Relaxed structures: F-43m VFeSb(110) on Pm-3m BaSnO3(110)

1 cell of VFeSb(110) on 1 of BaSnO3(110), with [1-10] along [001]; the film is strained by +1.6% and +1.6% in the plane and −1.6% along its normal. The learned potential PET-MAD placed the film on the substrate, for up to three pairs of terminations. DFT then relaxed up to 6 Å on each side of the interface, with the rest of the substrate held and the rest of the film rigid, and the same atoms of each slab alone.

The interface (7 Ba, 11 Fe, 21 O, 11 Sb, 7 Sn and 11 V atoms), relaxed in r2SCAN+rVV10:
68
Lattice="4.1233 0 0 0 5.8312 0 0 0 56" pbc="T T F"
O 2.063 4.471 7.151
Ba 0.001 5.684 8.16
O 0.001 2.621 8.303
Sn 2.063 2.974 8.401
O 2.062 1.304 9.599
O 2.058 4.23 9.972
O 4.123 0.017 11.231
Sn 2.061 5.826 11.235
Ba 4.121 2.889 11.281
O 2.062 1.458 12.704
O 2.062 4.373 12.704
Ba 0 0 14.161
O 0 2.916 14.161
Sn 2.062 2.916 14.161
O 2.062 1.458 15.619
O 2.062 4.373 15.619
O 0 0 17.077
Sn 2.062 0 17.077
Ba 0 2.916 17.077
O 2.062 1.458 18.535
O 2.062 4.373 18.535
Ba 0 0 19.993
O 0 2.916 19.993
Sn 2.062 2.916 19.993
O 2.062 1.458 21.45
O 2.062 4.373 21.45
O 0 0.007 22.911
Ba 0 2.919 22.915
Sn 2.062 5.83 22.898
O 2.062 1.406 24.415
O 2.062 4.383 24.363
Ba 0 0.009 25.735
O 0 3.003 25.684
Sn 2.061 2.946 25.855
O 2.062 4.665 27.204
Sb 2.061 1.818 28.52
V 2.061 4.951 28.919
Fe 0 0.398 29.023
V 4.123 1.643 30.644
Fe 2.061 3.196 30.615
Sb 0 4.519 30.802
Fe 4.123 0.251 32.743
Sb 2.061 1.703 32.666
V 2.061 4.619 32.73
V 4.122 1.674 34.7
Fe 2.062 3.166 34.699
Sb 0 4.581 34.699
Fe 0 0.25 36.695
Sb 2.061 1.665 36.695
V 2.061 4.589 36.696
V 4.122 1.674 38.692
Fe 2.062 3.166 38.69
Sb 0 4.581 38.69
Fe 0 0.25 40.686
Sb 2.061 1.665 40.686
V 2.061 4.589 40.688
V 4.122 1.674 42.683
Fe 2.062 3.166 42.682
Sb 0 4.581 42.682
Fe 4.121 0.28 44.609
V 2.062 4.633 44.627
Sb 2.06 1.709 44.723
Sb 4.122 4.606 46.581
Fe 2.06 3.248 46.713
V 0.002 1.689 46.79
Fe 0.004 0.335 48.455
V 2.059 4.737 48.462
Sb 2.062 1.851 48.876

The strained slab of F-43m VFeSb(110) alone (11 Fe, 11 Sb and 11 V atoms), relaxed in r2SCAN+rVV10:
33
Lattice="4.1233 0 0 0 5.8312 0 0 0 33.6" pbc="T T F"
Sb 2.061 1.849 6.584
Fe 4.122 0.324 7.028
V 2.06 4.666 7.031
V 4.122 1.609 8.714
Fe 2.06 3.223 8.749
Sb 4.122 4.554 8.901
Sb 2.06 1.691 10.774
Fe 4.122 0.246 10.853
V 2.06 4.616 10.851
V 4.121 1.668 12.812
Fe 2.061 3.16 12.81
Sb 4.122 4.575 12.81
Fe 4.122 0.245 14.806
Sb 2.06 1.66 14.806
V 2.059 4.584 14.807
V 4.121 1.668 16.803
Fe 2.061 3.16 16.801
Sb 4.122 4.575 16.801
Fe 4.122 0.245 18.797
Sb 2.06 1.66 18.797
V 2.059 4.584 18.799
V 4.121 1.668 20.794
Fe 2.061 3.16 20.793
Sb 4.122 4.575 20.793
Fe 4.12 0.274 22.72
V 2.061 4.628 22.738
Sb 2.059 1.703 22.834
Sb 4.121 4.6 24.692
Fe 2.059 3.243 24.824
V 0 1.683 24.901
Fe 0.002 0.33 26.566
V 2.058 4.732 26.573
Sb 2.061 1.846 26.986
